Relaxed structures from a DFT study of a top Si atom (originally bonded to 4 O) on amorphous SiO2 with 1.4 free OH per nm²

They can include metastable forms and reference structures, such as a clean host or a free molecule. Learned potentials proposed many of the starting structures, and made any amorphous part.

A slab (FH8NbO58Si28), relaxed in r2SCAN+rVV10 with the first 34 atoms held:
96
Lattice="12.0481 0 0 -0.1842 12.0409 0 0 0 30" pbc="T T F"
H 6.495 8.504 6
H 1.397 2.37 6.221
H 5.891 4.253 6.189
H 11.44 11.547 6.235
O 0.269 11.591 6.618
O 0.771 2.226 6.933
O 8.161 3.645 7.092
H 10.633 4.226 7.212
Si 6.606 3.958 7.436
Si 6.571 8.685 7.449
Si 0.771 0.764 7.654
O 7.192 10.182 7.744
H 2.94 4.14 7.884
Si 9.444 3.98 8.027
O 5.941 2.668 8.148
O 7.549 7.546 8.092
O 5.076 8.57 8.086
O 2.237 0.405 8.21
O 6.488 5.182 8.481
O 9.145 0.083 8.704
O 11.695 0.874 8.784
O 9.067 5.368 8.81
O 3.884 10.753 8.875
O 9.703 2.679 8.951
Si 7.654 6.183 8.968
Si 7.948 10.878 9.001
Si 3.326 0.06 9.346
Si 10.2 1.178 9.301
Si 4.285 9.267 9.312
O 8.806 9.659 9.647
O 2.968 8.441 9.835
O 6.863 11.426 10.101
O 5.329 9.28 10.562
O 2.308 11.819 10.685
Si 3.056 4.291 9.369
O 3.116 5.885 9.53
O 4.474 1.137 9.641
Si 5.376 2.457 9.628
O 4.425 3.691 10.028
O 1.827 3.658 10.234
O 6.715 2.352 10.534
O 7.332 6.413 10.534
Si 2.857 7.037 10.606
O 10.401 1.082 10.879
O 1.397 6.78 11.277
Si 9.123 9.452 11.261
O 9.125 3.196 11.633
O 10.572 10.045 11.649
O 4.087 7.113 11.67
Si 7.066 11.541 11.7
Si 7.706 2.451 11.779
O 11.791 3.221 11.762
Si 1.36 3.358 11.768
O 8.976 7.926 11.781
Si 10.485 2.308 11.945
Si 7.651 6.992 12.011
Si 5.012 8.43 11.95
O 7.989 10.29 12.076
Si 2.004 0.303 12.151
O 8.16 0.853 12.161
O 2.026 1.944 12.239
O 0.299 11.86 12.44
O 6.422 7.923 12.525
O 5.761 11.815 12.607
O 1.726 4.656 12.721
Si 1.199 6.22 12.8
O 4.216 9.403 12.944
Si 11.286 10.738 12.946
O 6.879 3 13.01
O 7.83 5.818 13.104
O 2.823 11.694 13.247
O 10.376 1.603 13.361
O 11.76 6.177 13.488
O 0.138 9.571 13.644
O 1.937 7.405 13.651
Si 9.16 0.57 13.939
O 10.07 11.311 13.909
Si 3.587 10.462 13.986
Si 6.018 12.015 14.262
O 7.609 11.643 14.394
Si 1.246 8.671 14.453
Si 7.154 2.636 14.58
Si 7.879 5.519 14.724
O 8.561 1.877 14.823
O 6 1.494 14.851
O 2.479 9.652 14.874
O 4.832 11.074 14.864
O 9.48 5.468 15.043
O 7.173 4.121 15.217
Nb 11.014 6.587 15.206
O 9.742 8.029 15.237
H 10.087 8.93 15.289
O 7.143 6.682 15.562
H 7.629 7.515 15.591
O 0.354 7.929 15.58
F 11.595 5.651 16.697

A slab (FH8NbO58Si28), relaxed in r2SCAN+rVV10 with the first 34 atoms held:
96
Lattice="12.0481 0 0 -0.1842 12.0409 0 0 0 30" pbc="T T F"
H 6.495 8.504 6
H 1.397 2.37 6.221
H 5.891 4.253 6.189
H 11.44 11.547 6.235
O 0.269 11.591 6.618
O 0.771 2.226 6.933
O 8.161 3.645 7.092
H 10.633 4.226 7.212
Si 6.606 3.958 7.436
Si 6.571 8.685 7.449
Si 0.771 0.764 7.654
O 7.192 10.182 7.744
H 2.94 4.14 7.884
Si 9.444 3.98 8.027
O 5.941 2.668 8.148
O 7.549 7.546 8.092
O 5.076 8.57 8.086
O 2.237 0.405 8.21
O 6.488 5.182 8.481
O 9.145 0.083 8.704
O 11.695 0.874 8.784
O 9.067 5.368 8.81
O 3.884 10.753 8.875
O 9.703 2.679 8.951
Si 7.654 6.183 8.968
Si 7.948 10.878 9.001
Si 3.326 0.06 9.346
Si 10.2 1.178 9.301
Si 4.285 9.267 9.312
O 8.806 9.659 9.647
O 2.968 8.441 9.835
O 6.863 11.426 10.101
O 5.329 9.28 10.562
O 2.308 11.819 10.685
Si 2.988 4.259 9.359
O 4.454 1.158 9.637
Si 5.341 2.487 9.621
O 2.862 5.834 9.657
O 4.394 3.734 10.003
O 1.791 3.418 10.075
O 7.368 6.411 10.548
O 6.656 2.397 10.556
Si 2.901 7.063 10.682
O 10.345 1.068 10.885
Si 9.108 9.491 11.269
O 9.099 3.239 11.546
Si 1.357 3.204 11.632
O 4.258 7.068 11.573
O 11.788 3.169 11.685
O 1.63 6.975 11.679
O 10.543 10.084 11.696
Si 7.032 11.58 11.703
Si 7.675 2.526 11.77
O 9.01 7.96 11.778
Si 10.438 2.334 11.908
Si 5.078 8.421 11.946
Si 7.709 7.007 12.016
Si 1.946 0.24 12.135
O 7.964 10.331 12.077
O 8.093 0.921 12.18
O 2.033 1.858 12.219
O 0.21 11.912 12.392
O 1.888 4.457 12.497
O 6.488 7.947 12.537
O 5.691 11.852 12.565
O 6.91 3.133 13.014
Si 1.514 5.961 12.956
O 4.217 9.301 12.992
Si 11.161 10.872 12.981
O 7.944 5.876 13.144
O 2.697 11.557 13.236
O 10.264 1.736 13.361
O -0.019 6.018 13.495
Si 9.047 0.678 13.936
O -0.041 9.833 13.884
O 9.933 11.452 13.882
Si 3.53 10.389 13.982
O 2.562 6.357 14.124
Si 6.101 0.062 14.226
H 2.67 7.284 14.362
O 7.497 11.736 14.375
Si 7.132 2.746 14.586
O 5.93 1.612 14.781
Si 7.939 5.685 14.782
O 4.738 11.131 14.819
O 8.494 1.937 14.888
O 2.437 9.521 14.859
O 7.284 4.232 15.235
O 9.485 5.936 15.233
Si 0.823 9.446 15.185
Nb 11.38 6.333 15.253
O 7.069 6.84 15.505
H 6.135 6.684 15.652
O 0.298 7.991 15.652
O 0.036 5.168 16.256
F 0.556 10.488 16.334

A slab (FH8NbO58Si28), relaxed in r2SCAN+rVV10 with the first 34 atoms held:
96
Lattice="12.0481 0 0 -0.1842 12.0409 0 0 0 30" pbc="T T F"
H 6.495 8.504 6
H 1.397 2.37 6.221
H 5.891 4.253 6.189
H 11.44 11.547 6.235
O 0.269 11.591 6.618
O 0.771 2.226 6.933
O 8.161 3.645 7.092
H 10.633 4.226 7.212
Si 6.606 3.958 7.436
Si 6.571 8.685 7.449
Si 0.771 0.764 7.654
O 7.192 10.182 7.744
H 2.94 4.14 7.884
Si 9.444 3.98 8.027
O 5.941 2.668 8.148
O 7.549 7.546 8.092
O 5.076 8.57 8.086
O 2.237 0.405 8.21
O 6.488 5.182 8.481
O 9.145 0.083 8.704
O 11.695 0.874 8.784
O 9.067 5.368 8.81
O 3.884 10.753 8.875
O 9.703 2.679 8.951
Si 7.654 6.183 8.968
Si 7.948 10.878 9.001
Si 3.326 0.06 9.346
Si 10.2 1.178 9.301
Si 4.285 9.267 9.312
O 8.806 9.659 9.647
O 2.968 8.441 9.835
O 6.863 11.426 10.101
O 5.329 9.28 10.562
O 2.308 11.819 10.685
Si 2.995 4.264 9.356
O 4.459 1.154 9.636
Si 5.342 2.485 9.622
O 2.902 5.839 9.662
O 4.393 3.728 10.006
O 1.785 3.425 10.051
O 7.367 6.412 10.549
O 6.65 2.408 10.569
Si 2.884 7.069 10.687
O 10.344 1.063 10.883
Si 9.114 9.5 11.27
O 9.104 3.243 11.538
Si 1.351 3.207 11.607
O 1.583 6.956 11.637
O 4.205 7.1 11.642
O 11.783 3.171 11.663
O 10.55 10.089 11.696
Si 7.039 11.59 11.703
Si 7.68 2.532 11.774
O 9.007 7.969 11.776
Si 10.438 2.334 11.9
Si 7.703 7.023 12.013
Si 5.065 8.453 11.963
Si 1.955 0.249 12.136
O 7.973 10.342 12.077
O 8.098 0.93 12.175
O 2.033 1.869 12.199
O 0.222 11.914 12.399
O 1.874 4.466 12.463
O 6.478 7.957 12.528
O 5.703 11.865 12.572
Si 1.47 5.963 12.933
O 6.942 3.148 13.032
O 4.223 9.343 13.01
Si 11.179 10.865 12.985
O 7.944 5.904 13.152
O 2.723 11.596 13.238
O 10.272 1.738 13.355
O -0.037 6.007 13.516
Si 9.07 0.677 13.947
O -0.021 9.816 13.871
O 9.955 11.451 13.89
H 3.365 6.585 13.954
Si 3.531 10.423 14.01
O 2.432 6.45 14.138
Si 6.118 0.075 14.231
O 7.515 11.742 14.376
Si 7.169 2.75 14.601
O 5.96 1.625 14.792
Si 7.934 5.698 14.781
O 4.754 11.161 14.836
O 8.525 1.933 14.907
O 2.438 9.614 14.913
Si 0.83 9.454 15.194
O 7.327 4.231 15.26
O 9.47 5.97 15.261
Nb 11.376 6.356 15.278
O 6.941 6.822 15.394
O 0.272 8.011 15.675
H 6.522 6.647 16.238
O 0.017 5.198 16.3
F 0.496 10.495 16.331

A slab (FH8NbO58Si28), relaxed in r2SCAN+rVV10 with the first 34 atoms held:
96
Lattice="12.0481 0 0 -0.1842 12.0409 0 0 0 30" pbc="T T F"
H 6.495 8.504 6
H 1.397 2.37 6.221
H 5.891 4.253 6.189
H 11.44 11.547 6.235
O 0.269 11.591 6.618
O 0.771 2.226 6.933
O 8.161 3.645 7.092
H 10.633 4.226 7.212
Si 6.606 3.958 7.436
Si 6.571 8.685 7.449
Si 0.771 0.764 7.654
O 7.192 10.182 7.744
H 2.94 4.14 7.884
Si 9.444 3.98 8.027
O 5.941 2.668 8.148
O 7.549 7.546 8.092
O 5.076 8.57 8.086
O 2.237 0.405 8.21
O 6.488 5.182 8.481
O 9.145 0.083 8.704
O 11.695 0.874 8.784
O 9.067 5.368 8.81
O 3.884 10.753 8.875
O 9.703 2.679 8.951
Si 7.654 6.183 8.968
Si 7.948 10.878 9.001
Si 3.326 0.06 9.346
Si 10.2 1.178 9.301
Si 4.285 9.267 9.312
O 8.806 9.659 9.647
O 2.968 8.441 9.835
O 6.863 11.426 10.101
O 5.329 9.28 10.562
O 2.308 11.819 10.685
Si 2.972 4.305 9.361
O 3.037 5.897 9.529
O 4.476 1.147 9.649
Si 5.334 2.508 9.629
O 4.334 3.707 10.001
O 1.745 3.676 10.238
O 7.357 6.408 10.542
O 6.593 2.618 10.633
Si 2.843 7.049 10.617
O 10.474 1.098 10.873
O 1.398 6.822 11.325
Si 9.121 9.491 11.285
O 9.148 3.245 11.549
Si 7.726 2.491 11.749
O 4.094 7.115 11.662
Si 7.089 11.599 11.677
Si 1.349 3.366 11.792
O 8.985 7.955 11.796
O 10.544 10.097 11.772
O 8.13 0.918 11.864
Si 10.452 2.32 11.929
O 11.787 3.211 11.883
Si 5.032 8.424 11.944
Si 7.679 6.995 12.012
O 7.973 10.32 12.082
Si 2.036 0.311 12.162
O 2.052 1.955 12.233
O 6.432 7.895 12.527
O 0.34 11.868 12.51
O 5.808 11.878 12.633
O 1.746 4.669 12.731
Si 1.239 6.24 12.842
O 4.277 9.415 12.953
Si 11.355 10.728 13.048
O 7.885 5.823 13.117
O 7.17 2.924 13.173
O 2.887 11.714 13.244
O 10.229 1.62 13.347
O 11.818 6.239 13.554
O 0.247 9.541 13.643
O 2.039 7.392 13.691
Si 3.664 10.491 13.986
O 10.266 11.354 14.14
Si 9.334 0.546 14.218
Si 6.285 0.01 14.261
O 7.719 11.7 14.316
Si 1.354 8.67 14.48
Si 7.381 2.573 14.744
Si 8.032 5.465 14.706
O 2.575 9.674 14.892
O 4.918 11.103 14.865
O 6.161 1.486 14.968
O 9.615 5.443 15.018
O 8.742 1.781 15.199
O 7.356 4.094 15.324
Nb 11.104 6.651 15.299
O 9.869 8.063 15.442
O 7.348 6.732 15.49
H 8.913 7.884 15.502
O 0.493 7.933 15.634
H 6.913 6.558 16.327
F 11.605 5.695 16.811
